Relaxed structures: amorphous SiO2/HfO2 with an oxide layer of 75% Cs and 25% Dy

Each slab has the added oxide between SiO2 below and HfO2 above. Learned potentials melted, quenched and relaxed it. DFT then relaxed only its middle, for up to 12 steps.

A slab (Cs6Dy2Hf24O102Si24), relaxed in r2SCAN:
158
Lattice="10.5 0 0 0 10.5 0 0 0 30" pbc="T T F"
O 7.79 6.24 5.319
O 10.41 6.859 5.31
O 4.939 6.402 5.371
O 6.233 4.165 5.545
O 9.533 4.225 5.65
O 2.525 7.428 5.694
O 0.733 9.463 5.681
O 2.498 0.951 5.86
O 7.831 2.153 5.941
Si 6.339 5.727 5.875
Si 9.263 5.832 5.902
O 10.414 1.648 5.966
Si 0.988 7.881 6.03
O 5.089 1.95 6.104
Si 1.001 0.464 6.308
Si 6.422 2.822 6.412
Si 9.294 2.764 6.375
Si 3.802 6.824 6.487
Si 3.625 1.691 6.771
O 2.949 3.075 7.258
O 3.467 5.588 7.52
O 6.349 5.993 7.481
O 9.305 6.053 7.526
O 4.55 7.909 7.452
O 0.857 7.606 7.632
O 0.977 0.293 7.913
O 1.061 4.887 7.869
O 3.947 0.714 8.005
O 9.174 3.035 7.999
O 6.599 3.22 7.999
O 7.126 8.416 7.956
Si 2.572 4.368 8.132
Si 5.906 7.375 8.187
Si 0.24 6.236 8.262
O 9.079 9.995 8.645
O 6.504 0.295 8.75
Si 7.905 3.385 8.976
Si 7.565 9.588 8.975
Si 4.935 0.417 9.242
Si 0.092 10.344 9.186
O 2.923 4.205 9.679
O 5.335 7.14 9.702
O 7.797 4.804 9.766
O 0.131 6.289 9.831
O 4.392 9.532 9.829
O 0.759 9.074 9.956
O 0.112 1.101 10.207
O 8.292 2.388 10.251
O 0.064 3.828 10.44
O 4.771 1.45 10.492
Si 4.465 8.162 10.634
O 7.465 9.2 10.551
Si 9.852 2.423 10.84
O 2.92 7.773 11.008
Si 0.213 5.386 11.197
Si 2.878 4.175 11.275
Si 7.82 5.239 11.337
Si 1.372 8.326 11.268
O 7.372 6.756 11.389
O 2.74 2.621 11.769
Si 7.056 8.257 11.823
O 4.27 4.769 11.855
O 1.662 5.007 11.93
Si 4.078 1.63 11.966
O 9.298 5.234 12.044
O 0.484 7.112 11.962
O 5.399 8.332 11.98
O 6.876 4.314 12.254
O 9.975 2.174 12.421
O 1.226 9.357 12.492
O 3.467 0.461 12.824
O 5.145 2.505 12.841
Si 5.391 4.138 12.902
Dy 1.215 1 13.113
O 7.873 8.67 13.127
Cs 7.62 1.097 13.677
Dy 10.026 8.362 13.658
Cs 3.415 7.012 14.026
O 5.224 4.697 14.352
O 10.264 10.338 14.367
Cs 10.266 4.467 14.941
O 1.154 1.938 15.133
O 0.413 7.478 15.409
Cs 3.925 2.245 15.819
Hf 0.29 0.497 16.189
O 1.804 9.791 16.631
O 8.964 10.454 16.854
O 2.452 6.063 17.024
Cs 5.541 5.323 17.117
Hf 1.351 7.732 17.09
Cs 5.749 9.644 17.157
O 0.438 1.028 18.305
O 3.394 3.674 18.343
O 0.14 6.405 18.301
O 3.234 8.474 18.321
O 7.695 3.707 18.361
O 7.718 6.688 18.361
O 0.227 3.854 18.461
O 3.83 0.885 18.628
O 0.342 8.927 18.576
Hf 1.918 4.974 18.658
O 7.232 0.754 18.91
Hf 9.011 5.124 18.9
Hf 2.17 10.271 18.863
Hf 9.075 10.416 18.86
Hf 3.672 2.458 19.902
Hf 7.413 2.461 19.912
O 5.361 6.382 19.902
Hf 0.362 2.429 20.008
O 2.085 6.483 20.008
Hf 7.102 7.397 20.117
Hf 0.202 7.586 20.097
Hf 3.853 7.67 20.074
O 1.975 1.236 20.317
O 9.236 1.294 20.285
O 8.884 8.931 20.317
O 5.54 3.126 20.373
O 5.579 8.863 20.427
O 1.998 3.78 20.489
O 9.066 3.779 20.514
O 9.056 6.38 20.495
O 2.043 9.026 20.546
O 0.281 2.552 22.152
O 3.779 2.55 22.152
O 7.28 2.551 22.153
O 0.278 7.801 22.153
O 3.78 7.801 22.155
O 7.28 7.801 22.155
O 0.283 5.077 22.345
O 3.78 5.076 22.348
O 0.281 10.326 22.348
O 3.783 10.326 22.347
O 7.281 5.074 22.351
O 7.28 10.325 22.352
Hf 2.031 3.962 22.637
Hf 5.529 3.963 22.637
Hf 9.032 3.962 22.636
Hf 2.03 9.213 22.637
Hf 5.53 9.212 22.641
Hf 9.031 9.212 22.639
Hf 0.282 1.299 23.735
Hf 3.781 1.297 23.735
Hf 7.28 1.297 23.737
Hf 0.282 6.546 23.735
Hf 3.78 6.547 23.737
Hf 7.282 6.547 23.738
O 2.03 2.59 24.108
O 5.527 2.589 24.107
O 9.031 2.589 24.106
O 2.027 7.84 24.107
O 5.53 7.839 24.113
O 9.031 7.837 24.11
O 5.53 0.15 24.166
O 9.031 0.149 24.162
O 2.032 0.15 24.162
O 2.031 5.399 24.164
O 5.529 5.4 24.161
O 9.034 5.397 24.161

A slab (Cs6Dy2Hf24O102Si24), relaxed in r2SCAN:
158
Lattice="10.5 0 0 0 10.5 0 0 0 30" pbc="T T F"
O 7.074 5.351 5.221
O 8.519 3.264 5.292
O 4.987 6.878 5.381
O 9.658 9.838 5.413
O 0.181 1.954 5.561
O 0.359 4.674 5.573
O 10.15 7.222 5.584
O 5.812 2.971 5.66
O 3.707 4.437 5.696
O 2.232 6.563 5.651
O 7.643 7.976 5.662
Si 7.146 3.866 5.89
Si 6.57 6.749 5.872
Si 9.993 3.36 5.984
Si 3.713 6.039 6.044
Si 9.18 8.419 6.089
Si 0.029 0.477 6.212
Si 0.732 6.16 6.153
O 3.584 1.677 6.304
Si 4.358 3.107 6.393
O 1.559 10.446 6.421
Si 2.772 0.63 7.263
O 7.267 3.893 7.514
O 6.54 6.491 7.46
O 9.819 3.483 7.595
O 3.912 6.239 7.648
O 9.779 0.637 7.657
O 9.44 8.628 7.708
O 0.684 6.24 7.783
O 3.672 9.899 7.864
O 4.418 3.445 7.964
O 2.139 1.494 8.491
Si 8.556 4.02 8.469
Si 5.299 6.483 8.472
Si 9.726 9.904 8.733
O 8.817 5.601 8.792
O 5.328 8.019 8.939
Si 10.337 6.056 9.138
Si 4.627 9.441 9.101
O 5.616 0.196 9.416
O 5.501 5.281 9.545
Si 4.687 3.837 9.554
O 0.602 10.094 9.567
O 8.444 9.915 9.651
Si 1.381 0.994 9.864
O 8.619 3.28 9.906
O 0.359 4.755 9.986
O 10.379 7.403 10.043
O 5.61 2.679 10.267
O 3.675 9.185 10.369
O 0.418 2.153 10.463
O 3.427 4.195 10.56
Si 5.895 1.126 10.738
Si 10.057 3.506 10.662
O 2.337 0.661 11.127
Si 7.902 9.691 11.175
O 7.346 0.79 11.41
O 6.763 8.69 11.497
Si 10.266 7.824 11.617
Si 3.551 10.174 11.612
O 3.424 6.633 11.824
O 4.772 0.707 11.857
O 9.351 9.147 11.898
Si 3.105 5.01 11.994
O 9.759 3.866 12.233
O 1.218 8.063 12.27
O 1.498 5.008 12.38
Cs 6.531 6.128 12.406
O 9.674 6.493 12.36
Si 2.7 7.679 12.893
O 3.33 9.232 12.909
Si 10.487 5.194 12.975
O 3.847 4.377 13.248
Cs 1.497 2.038 13.392
O 2.707 7.063 14.354
O 10.415 5.242 14.551
Cs 7.919 2.896 14.925
Cs 0.244 9.214 14.957
Dy 2.961 4.896 15.352
O 10.202 1.368 15.516
O 2.293 2.889 15.879
O 4.817 4.839 16.446
Dy 10.036 6.256 16.637
Cs 5.244 7.949 16.602
O 8.64 8.334 16.848
Cs 4.742 1.234 16.86
Hf 0.968 1.792 16.855
O 8.631 4.722 16.947
O 1.564 5.476 16.974
O 2.104 0.189 17.177
O 7.245 0.248 18.407
O 0.445 3.042 18.38
Hf 5.087 4.648 18.371
O 0.245 8.301 18.418
Hf 8.867 9.55 18.355
O 10.343 0.504 18.474
O 6.626 3.217 18.65
O 3.504 3.309 18.659
O 6.728 5.919 18.718
O 3.377 8.77 18.748
Hf 1.716 4.62 18.806
O 10.229 5.628 18.796
O 3.547 5.949 18.753
Hf 8.338 4.495 18.862
Hf 1.658 9.692 18.911
Hf 7.125 1.545 19.934
O 8.593 8.253 19.913
O 8.773 2.888 20.02
Hf 0.063 1.821 20.14
Hf 3.339 7.348 20.147
Hf 10.455 7.11 20.164
Hf 7.015 7.126 20.274
O 5.129 1.363 20.369
O 1.55 0.412 20.541
O 1.627 5.772 20.53
O 5.246 7.865 20.458
O 8.721 0.409 20.646
Hf 3.747 2.855 20.623
O 1.712 3.111 20.555
O 4.941 4.529 20.64
O 8.541 5.693 20.65
O 1.558 8.285 20.573
O 3.379 1.505 22.266
O 6.884 1.502 22.265
O 10.381 1.505 22.269
O 3.378 6.756 22.267
O 6.883 6.752 22.263
O 10.384 6.753 22.263
O 3.382 4.226 22.462
O 6.882 4.225 22.456
O 10.383 4.225 22.465
O 3.381 9.478 22.465
O 6.883 9.474 22.459
O 10.381 9.476 22.459
Hf 5.133 0.09 22.748
Hf 8.632 0.092 22.75
Hf 5.132 5.34 22.747
Hf 8.633 5.339 22.745
Hf 1.63 0.092 22.751
Hf 1.632 5.341 22.751
Hf 6.882 2.754 23.849
Hf 6.882 8.002 23.849
Hf 10.381 8.003 23.849
Hf 3.382 2.754 23.851
Hf 10.381 2.754 23.855
Hf 3.381 8.004 23.853
O 1.631 1.459 24.226
O 5.131 1.457 24.22
O 8.632 1.459 24.225
O 1.63 6.709 24.226
O 5.134 6.707 24.221
O 8.633 6.708 24.219
O 1.632 3.902 24.279
O 5.133 3.899 24.274
O 8.628 3.902 24.276
O 5.133 9.149 24.275
O 1.629 9.152 24.277
O 8.631 9.15 24.276

A slab (Cs6Dy2Hf24O102Si24), relaxed in r2SCAN:
158
Lattice="10.5 0 0 0 10.5 0 0 0 30" pbc="T T F"
O 1.726 0.815 5.249
O 8.563 4.352 5.303
O 4.494 1.259 5.448
O 8.873 7.211 5.383
O 9.904 9.843 5.37
O 7.326 1.817 5.573
O 9.898 2.016 5.607
O 2.766 3.223 5.63
Si 0.227 0.651 5.912
Si 2.967 1.622 5.941
O 5.592 3.574 5.854
O 6.58 5.995 5.912
Si 8.563 2.838 5.989
Si 8.208 5.837 5.959
Si 5.797 2.002 6.116
O 1.761 5.754 6.135
Si 9.53 8.482 6.198
Si 2.728 4.519 6.584
Si 5.654 4.928 6.72
O 4.114 5.325 6.846
O 0.451 7.987 6.752
Si 1.43 6.865 7.286
O 8.553 8.902 7.411
O 0.432 0.506 7.527
O 2.876 1.287 7.536
O 8.64 5.703 7.53
O 8.455 3.114 7.602
O 5.712 1.647 7.687
O 2.737 7.598 7.917
O 2.188 3.916 7.999
O 6.353 4.644 8.166
Si 7.969 4.474 8.377
Si 1.719 0.686 8.511
O 0.811 6.047 8.538
O 6.681 10.021 8.829
Si 8.082 9.222 8.909
Si 5.879 0.909 9.067
Si 1.781 4.871 9.261
O 2.119 9.855 9.317
Si 3.034 7.274 9.542
O 4.439 0.452 9.58
O 1.37 1.771 9.576
O 3.16 5.652 9.686
O 8.122 7.798 9.769
O 8.332 4.913 9.876
O 4.248 8.322 9.897
O 9.073 10.226 9.852
O 6.521 1.995 10.065
Si 3.545 9.767 10.172
O 1.135 4.072 10.521
O 1.939 7.662 10.645
Si 8.275 6.328 10.743
Dy 0.01 8.438 10.743
Si 1.115 2.482 10.969
Si 9.194 0.564 11.414
O 10.128 1.923 11.387
O 9.702 6.633 11.366
Si 6.527 2.095 11.702
O 3.297 10.176 11.685
O 7.071 6.152 11.801
O 7.722 0.959 12.007
O 2.327 2.147 11.986
O 5.066 1.596 12.201
O 6.929 3.519 12.228
O 9.929 9.897 12.22
Si 3.512 1.084 12.56
Si 7.146 4.979 13.063
Cs 5.874 8.891 13.527
Cs 1.286 5.843 13.666
O 8.539 5.082 13.8
O 3.365 0.665 14.039
O 5.77 5.156 13.959
O 4.226 7.018 15.011
Cs 0.705 0.613 15.106
Si 5.062 5.68 15.378
O 3.864 4.577 15.767
Cs 8.843 7.719 15.938
Cs 4.826 1.805 16.055
Cs 9.184 3.56 16.082
O 1.754 2.995 16.492
O 1.529 5.733 16.542
O 6.169 5.89 16.524
Si 2.479 4.428 16.675
Dy 3.982 8.356 16.724
O 2.096 9.445 16.667
O 5.881 9.484 16.681
O 2.758 4.407 18.299
O 0.114 0.824 18.353
O 7.822 0.907 18.363
O 7.859 4.202 18.436
O 2.625 7.702 18.447
O 0.046 7.791 18.422
O 7.731 7.776 18.395
O 2.625 0.872 18.461
O 5.194 7.7 18.509
O 5.378 4.171 18.582
O 0.163 4.3 18.561
Hf 1.456 9.581 18.589
Hf 6.54 9.601 18.626
O 5.35 0.912 18.653
Hf 1.392 2.491 18.741
Hf 6.572 5.99 18.703
Hf 1.314 6.121 18.774
Hf 6.684 2.538 19.046
Hf 9.268 0.754 19.948
Hf 3.934 0.803 20.048
Hf 9.244 4.314 20.019
Hf 9.171 7.834 19.961
Hf 4.005 4.316 20.053
O 8.076 6.03 20.146
Hf 3.932 7.759 20.082
O 2.832 9.53 20.136
O 8.082 9.578 20.107
O 2.823 2.638 20.194
O 2.778 5.991 20.259
O 0.144 2.485 20.41
O 8.128 2.531 20.39
O 5.369 6.028 20.441
O 0.084 6.084 20.444
O 5.349 9.509 20.408
O 0.1 9.57 20.395
O 5.343 2.565 20.569
O 4.21 0.795 22.142
O 9.462 0.794 22.136
O 4.214 4.294 22.141
O 9.464 4.294 22.135
O 4.212 7.797 22.141
O 9.462 7.795 22.136
O 1.489 0.795 22.336
O 6.739 0.796 22.339
O 1.493 4.295 22.335
O 6.741 4.296 22.338
O 1.491 7.795 22.335
O 6.739 7.798 22.339
Hf 0.379 2.545 22.619
Hf 5.628 2.546 22.627
Hf 0.38 6.043 22.62
Hf 5.629 6.046 22.625
Hf 0.378 9.545 22.62
Hf 5.626 9.546 22.628
Hf 2.962 0.794 23.726
Hf 8.215 0.795 23.723
Hf 2.965 4.294 23.725
Hf 8.217 4.295 23.723
Hf 2.962 7.794 23.726
Hf 8.215 7.795 23.723
O 1.817 2.546 24.148
O 4.259 2.545 24.098
O 9.51 2.546 24.091
O 1.818 6.045 24.149
O 4.259 6.044 24.096
O 9.511 6.043 24.091
O 1.817 9.545 24.147
O 4.258 9.545 24.101
O 9.51 9.546 24.094
O 7.07 2.546 24.151
O 7.071 6.048 24.151
O 7.07 9.547 24.152

A slab (Cs6Dy2Hf24O102Si24), relaxed in r2SCAN:
158
Lattice="10.5 0 0 0 10.5 0 0 0 30" pbc="T T F"
O 9.453 1.031 5.207
O 2.692 1.472 5.219
O 0.976 9.902 5.199
O 3.265 4.152 5.442
O 9.105 8.671 5.406
O 3.424 9.337 5.392
O 4.354 6.725 5.465
O 8.498 3.562 5.589
Si 9.963 10.041 5.718
O 0.69 3.065 5.837
Si 2.359 10.477 5.814
O 5.934 4.643 5.877
O 8.193 6.123 5.933
Si 9.647 2.476 6.002
Si 2.338 2.895 5.97
Si 4.397 5.188 6.08
Si 4.208 8.184 6.212
Si 7.524 4.675 6.317
Si 8.807 7.499 6.539
O 5.645 8.907 6.491
O 9.979 10.101 7.341
O 2.252 0.192 7.446
O 10.143 7.243 7.402
O 2.799 2.696 7.526
O 9.347 2.107 7.565
O 3.961 5.355 7.648
O 3.351 7.867 7.565
O 7.769 8.031 7.646
O 7.481 0.161 7.693
Si 6.704 9.219 7.676
O 7.533 4.379 7.903
Si 9.003 0.622 8.122
Si 2.952 1.328 8.391
Si 3.072 6.487 8.401
O 1.5 6.109 8.534
O 4.458 0.77 8.654
Si 0.327 7.186 8.798
O 5.948 9.161 9.09
O 0.747 8.643 9.392
Si 7.375 4.132 9.511
O 9.286 0.075 9.649
O 9.681 6.572 9.732
O 2.191 1.661 9.775
O 6.733 2.671 9.835
Si 4.953 10.215 9.797
O 3.556 6.73 9.913
O 6.458 5.309 10.171
O 8.791 4.106 10.319
Si 10.396 9.612 10.405
O 3.772 9.352 10.47
O 5.714 0.515 10.977
Si 3.886 7.832 11.106
O 0.757 0.152 11.25
Si 1.48 1.629 11.262
Si 6.507 1.914 11.284
O 0.432 2.946 11.293
Si 9.482 6.849 11.287
O 5.517 7.574 11.309
Si 6.436 6.257 11.507
O 9.864 8.454 11.51
Si 9.743 3.988 11.619
O 7.952 6.835 11.72
O 7.924 1.378 11.927
Cs 3.29 4.554 11.942
O 10.234 5.551 11.989
O 5.727 2.797 12.347
O 3.052 7.623 12.404
O 2.45 1.763 12.473
O 6.071 5.559 12.876
O 8.937 3.499 12.978
Cs 7.377 9.197 13.206
Si 8.621 1.852 13.363
O 9.843 0.99 13.806
Cs 1.155 9.252 13.914
Cs 4.309 0.659 14.131
Dy 6.468 3.872 14.161
O 7.476 1.946 14.504
Cs 1.135 3.08 15.015
O 4.743 3.402 15.367
O 2.08 0.708 16.188
O 1.651 7.331 16.189
O 6.958 4.741 16.373
O 5.381 7.176 16.544
O 9.279 7.424 16.482
Cs 7.85 0.045 16.849
Hf 5.288 3.947 17.102
Hf 3.499 7.199 17.074
Si 0.275 7.492 17.092
Dy 7.344 6.599 17.404
O 3.651 5.093 17.634
O 3.533 9.192 17.822
Hf 2.037 0.068 17.924
O 0.539 8.96 17.907
O 5.625 2.28 18.165
O 0.414 6.304 18.218
O 0.14 1.621 19.034
O 5.801 5.33 18.955
O 2.934 7.057 18.996
O 2.871 1.564 19.13
O 5.802 8.536 19.119
O 8.602 5.235 19.185
O 8.718 8.707 19.203
Hf 3.762 5.313 19.694
Hf 10.491 5.331 19.839
O 7.299 0.545 19.912
O 1.903 4.287 19.871
Hf 3.882 8.735 19.876
Hf 0.099 8.84 19.979
O 1.996 9.592 20.014
Hf 5.602 1.81 20.068
Hf 8.899 1.728 20.232
Hf 1.54 2.337 20.269
O 7.346 3.051 20.42
Hf 7.172 8.851 20.408
Hf 7.048 5.127 20.466
O 4.729 0.015 20.735
O 4.614 3.567 20.715
O 10.055 3.413 20.776
O 4.423 6.921 20.841
O 10.318 7.03 20.793
O 9.796 0.003 20.855
O 7.451 6.98 20.932
O 0.789 1.758 22.394
O 6.04 1.757 22.396
O 0.789 5.251 22.392
O 6.038 5.253 22.397
O 0.787 8.756 22.39
O 6.036 8.755 22.395
O 3.511 1.752 22.584
O 8.761 1.76 22.59
O 3.51 5.249 22.589
O 8.759 5.255 22.588
O 3.509 8.751 22.586
O 8.759 8.756 22.59
Hf 4.626 0.003 22.877
Hf 9.875 0.007 22.876
Hf 4.628 3.502 22.877
Hf 9.878 3.508 22.878
Hf 4.624 7.001 22.878
Hf 9.873 7.005 22.874
Hf 2.043 1.751 23.978
Hf 7.291 1.757 23.981
Hf 2.04 5.249 23.978
Hf 7.291 5.254 23.981
Hf 2.038 8.751 23.975
Hf 7.288 8.754 23.98
O 0.745 0.002 24.349
O 0.743 7.006 24.345
O 3.187 0.001 24.399
O 5.994 0.005 24.352
O 8.436 0.007 24.402
O 0.748 3.506 24.354
O 3.19 3.498 24.403
O 5.997 3.505 24.354
O 8.44 3.508 24.407
O 3.184 6.999 24.401
O 5.993 7.008 24.352
O 8.436 7.004 24.403

A slab (Cs6Dy2Hf24O102Si24), relaxed in r2SCAN:
158
Lattice="10.5 0 0 0 10.5 0 0 0 30" pbc="T T F"
O 9.097 1.572 5.135
O 8.231 4.339 5.223
O 7.171 6.848 5.225
O 8.261 9.441 5.28
O 0.413 10.182 5.524
Si 9.341 0.075 5.786
Si 8.939 3.014 5.926
O 5.529 4.785 5.895
Si 7.1 5.345 5.905
Si 7.196 8.347 5.912
O 5.653 8.899 5.93
O 3.192 10.084 5.876
O 5.599 0.946 6.109
O 2.897 3.779 6.348
O 10.487 3.394 6.437
Si 4.717 10.113 6.495
Si 1.708 10.411 6.507
O 1.726 1.472 6.946
O 7.702 2.66 6.95
Si 1.526 3.075 7.011
Si 4.393 4.19 6.953
Si 6.295 1.896 7.247
O 9.164 0.213 7.403
O 7.702 8.119 7.442
O 7.541 5.536 7.465
O 5.116 2.912 7.649
O 1.435 9.415 7.764
O 4.487 10.1 8.105
O 4.138 5.215 8.186
O 6.744 0.899 8.439
Si 7.386 6.855 8.408
O 1.603 3.578 8.544
Si 8.28 0.438 8.724
O 5.848 6.997 8.907
Si 1.538 9.643 9.382
Si 4.85 5.846 9.514
O 9.148 1.448 9.592
O 8.452 6.623 9.59
O 8.062 9.584 9.614
Si 4.297 10.133 9.696
O 3.009 9.163 9.904
O 1.406 0.661 9.963
Si 1.242 3.901 10.087
O 0.355 8.766 10.055
O 3.937 1.101 10.277
O 5.765 4.79 10.337
O 10.197 3.605 10.537
O 1.455 5.459 10.464
O 3.785 6.557 10.484
O 5.563 9.649 10.588
Si 9.114 2.447 10.84
O 7.624 3.032 10.92
Si 7.111 9.36 10.886
Si 2.476 1.362 11.042
O 2.197 2.972 10.993
Si 8.301 6.711 11.189
Si 2.5 6.265 11.463
O 7.19 7.862 11.482
Si 6.682 4.215 11.578
Si 0.296 8.331 11.611
O 7.814 5.394 11.943
O 9.699 7.148 11.858
O 1.732 7.689 11.963
O 7.69 10.292 12.082
O 9.521 1.643 12.222
O 2.507 0.849 12.528
O 10.259 9.569 12.555
O 2.83 5.521 12.792
Si 9.083 0.196 12.864
O 5.989 3.745 12.894
Cs 5.299 0.857 13.205
Cs 10.468 4.599 13.625
O 8.747 0.257 14.429
Cs 3.639 3.538 14.398
Cs 3.38 7.488 14.816
Cs 7.311 7.801 14.835
Cs 1.448 0.343 15.125
O 6.46 2.499 15.786
O 1.691 5.336 15.859
O 8.976 5.878 16.093
Dy 7.289 0.658 16.185
Dy 7.16 4.447 16.205
O 5.494 5.869 16.23
O 5.593 9.809 16.252
O 0.73 2.794 16.474
Si 1.627 4.106 16.862
O 3.054 3.732 17.66
O 8.629 3.867 17.825
Hf 9.877 6.272 17.75
O 8.907 0.749 17.883
O 3.745 7.871 17.876
O 8.877 8.106 17.897
O 3.716 0.851 17.986
O 0.882 7.826 18.04
Hf 5.077 6.279 18.124
O 6.288 7.87 18.114
O 0.908 0.67 18.182
O 6.242 0.947 18.203
O 5.991 4.256 18.183
O 0.706 4.549 18.219
Hf 4.975 9.586 18.169
Hf 10.15 2.466 18.319
Hf 4.825 2.509 18.473
Hf 10.193 9.536 18.565
O 3.505 5.892 19.427
O 8.708 6.011 19.39
Hf 2.345 7.728 19.507
Hf 2.385 0.755 19.594
Hf 7.547 4.242 19.596
Hf 7.599 7.828 19.61
Hf 7.601 0.815 19.689
Hf 2.219 4.367 19.696
O 3.446 9.524 19.727
O 8.76 2.501 19.903
O 3.507 2.581 19.938
O 0.942 2.583 19.956
O 6.267 6.085 20.025
O 6.227 9.58 20.006
O 8.777 9.598 19.969
O 6.198 2.567 20.097
O 0.983 9.476 20.106
O 1.098 6.094 20.168
O 2.137 0.805 21.735
O 7.389 0.812 21.742
O 2.139 4.309 21.736
O 7.389 4.303 21.742
O 2.139 7.807 21.74
O 7.388 7.807 21.741
O 4.861 0.808 21.931
O 10.11 0.806 21.931
O 4.861 4.306 21.934
O 10.111 4.308 21.933
O 4.862 7.806 21.935
O 10.11 7.807 21.934
Hf 0.725 2.557 22.217
Hf 5.979 2.557 22.227
Hf 0.727 6.058 22.223
Hf 5.976 6.056 22.224
Hf 0.726 9.557 22.221
Hf 5.976 9.558 22.222
Hf 3.389 0.805 23.32
Hf 8.642 0.806 23.325
Hf 3.389 4.305 23.323
Hf 8.642 4.306 23.326
Hf 3.39 7.805 23.324
Hf 8.64 7.806 23.325
O 2.095 2.558 23.69
O 4.537 2.554 23.749
O 7.346 2.56 23.705
O 9.79 2.556 23.746
O 2.095 6.057 23.698
O 4.537 6.055 23.749
O 7.346 6.058 23.697
O 9.788 6.057 23.748
O 2.095 9.561 23.695
O 4.536 9.556 23.746
O 7.346 9.56 23.695
O 9.788 9.557 23.749

A slab (Cs6Dy2Hf24O102Si24), relaxed in r2SCAN:
158
Lattice="10.5 0 0 0 10.5 0 0 0 30" pbc="T T F"
O 8.393 4.509 5.043
O 8.244 7.063 5.033
O 7.973 9.884 5.118
O 0.347 5.81 5.254
O 7.394 2.097 5.386
O 5.726 4.216 5.518
O 3.001 4.612 5.547
Si 9.213 5.822 5.569
O 9.852 1.128 5.721
Si 7.237 3.66 5.822
Si 8.248 0.815 5.894
Si 8.273 8.459 5.875
O 0.649 3.451 5.965
Si 1.443 4.853 6.058
O 4.195 2.248 6.154
Si 4.308 3.884 6.242
O 9.821 8.393 6.311
Si 0.405 1.994 6.602
O 1.873 1.411 6.852
O 1.326 9.439 7.121
Si 3.43 1.327 7.242
O 9.158 5.789 7.196
O 7.431 8.527 7.29
O 3.8 10.243 7.347
O 7.784 0.582 7.448
O 7.485 3.846 7.435
O 1.698 5.361 7.588
Si 0.031 8.687 7.714
O 4.382 4.26 7.845
O 3.086 7.684 7.909
O 10.147 2.132 7.997
Si 2.68 9.255 7.969
Si 8.338 4.94 8.293
Si 7.905 9.722 8.329
Si 1.965 6.646 8.527
O 0.535 7.417 8.584
O 3.798 1.893 8.714
O 9.495 9.501 8.658
Si 4.249 3.394 9.222
O 7.492 5.954 9.183
O 9.284 4.108 9.347
Si 9.757 2.557 9.534
O 2.446 9.612 9.542
O 7.144 9.587 9.682
O 5.552 3.669 10.089
O 2.202 6.305 10.068
O 2.986 3.854 10.182
O 8.504 1.697 10.292
O 0.456 2.366 10.558
O 4.853 9.727 10.694
Dy 6.175 5.752 10.831
Si 3.278 9.838 10.917
Si 2.815 5.195 11.075
Si 6.379 9.376 11.075
Cs 9.644 7.245 11.151
O 2.91 0.702 11.625
O 4.178 5.707 11.7
O 6.574 7.931 11.7
Si 8.316 1.082 11.802
O 6.948 0.161 11.972
O 2.841 8.651 11.957
Dy 0.959 1.221 12.244
O 9.534 0.195 12.342
O 1.789 4.985 12.332
Cs 5.003 2.293 12.433
O 9.78 4.338 12.497
O 7.101 4.792 12.48
O 8.069 2.346 12.9
Si 8.303 3.963 13.068
Si 0.708 4.282 13.295
Si 2.213 8.611 13.42
O 1.02 7.544 13.524
O 1.216 2.813 13.684
O 1.376 9.951 13.961
Cs 4.061 5.092 14.455
O 3.385 8.284 14.557
O 8.415 4.42 14.671
O 0.445 5.059 14.732
O 9.166 7.073 14.833
Hf 10.478 8.621 14.97
Cs 6.529 8.57 15.073
Si 9.474 5.542 15.278
Si 2.967 8.115 16.159
Cs 1.578 1.527 16.331
O 1.35 8.155 16.261
O 9.495 9.673 16.355
Cs 7.547 2.484 16.616
O 3.518 6.682 16.664
O 9.334 5.466 16.886
O 3.639 9.339 16.985
O 4.69 3.997 17.565
O 7.581 0.056 18.163
O 5.572 7.66 18.311
Hf 4.267 5.907 18.383
Hf 9.334 9.572 18.357
O 8.323 7.772 18.583
O 0.236 0.485 18.689
Hf 9.724 6.157 18.701
O 4.991 0.845 18.793
O 0.359 7.852 18.924
Hf 4.366 9.312 18.876
Hf 4.194 2.753 19.035
O 0.386 4.61 19.059
O 3.333 7.476 19.442
O 2.339 2.321 19.508
O 7.46 2.563 19.583
O 3.201 4.699 19.613
O 5.874 5.538 19.599
Hf 6.939 0.594 19.896
Hf 6.848 7.381 19.879
O 2.781 9.893 19.998
O 8.347 5.644 20.11
Hf 1.231 0.792 20.305
O 5.894 9.265 20.348
Hf 1.69 8.053 20.418
O 8.591 10.058 20.451
Hf 6.923 4.124 20.579
Hf 1.483 4.151 20.555
O 5.138 2.826 20.732
O 0.351 2.454 21.134
O 0.938 6.276 21.141
O 0.517 9.562 21.082
O 6.24 6.857 21.83
O 8.617 7.837 22.03
O 8.092 3.839 22.205
O 2.966 4.303 22.341
Hf 9.392 9.833 22.415
O 2.984 0.924 22.501
O 5.597 0.922 22.45
O 8.304 1.026 22.479
O 5.495 4.369 22.46
O 3.034 7.773 22.465
O 0.212 4.396 22.684
Hf 10.043 6.392 22.667
Hf 4.474 2.65 22.837
Hf 9.642 2.594 22.944
Hf 4.58 6.183 22.867
O 0.284 0.737 23.008
O 0.306 8.341 23.214
Hf 4.381 9.863 23.179
Hf 7.155 7.605 23.538
O 5.18 8.131 23.668
Hf 7.066 4.297 23.862
O 8.459 6.029 23.874
Hf 6.934 0.983 24.015
Hf 1.76 4.399 23.986
O 7.894 9.504 23.977
Hf 1.86 1.119 24.147
Hf 2 7.746 24.123
O 5.828 2.735 24.345
O 3.107 2.72 24.377
O 3.185 6.011 24.386
O 6.029 5.971 24.364
O 0.731 6.154 24.428
O 0.629 2.729 24.549
O 8.303 2.653 24.496
O 2.561 9.7 24.572
O 5.318 0.04 24.754
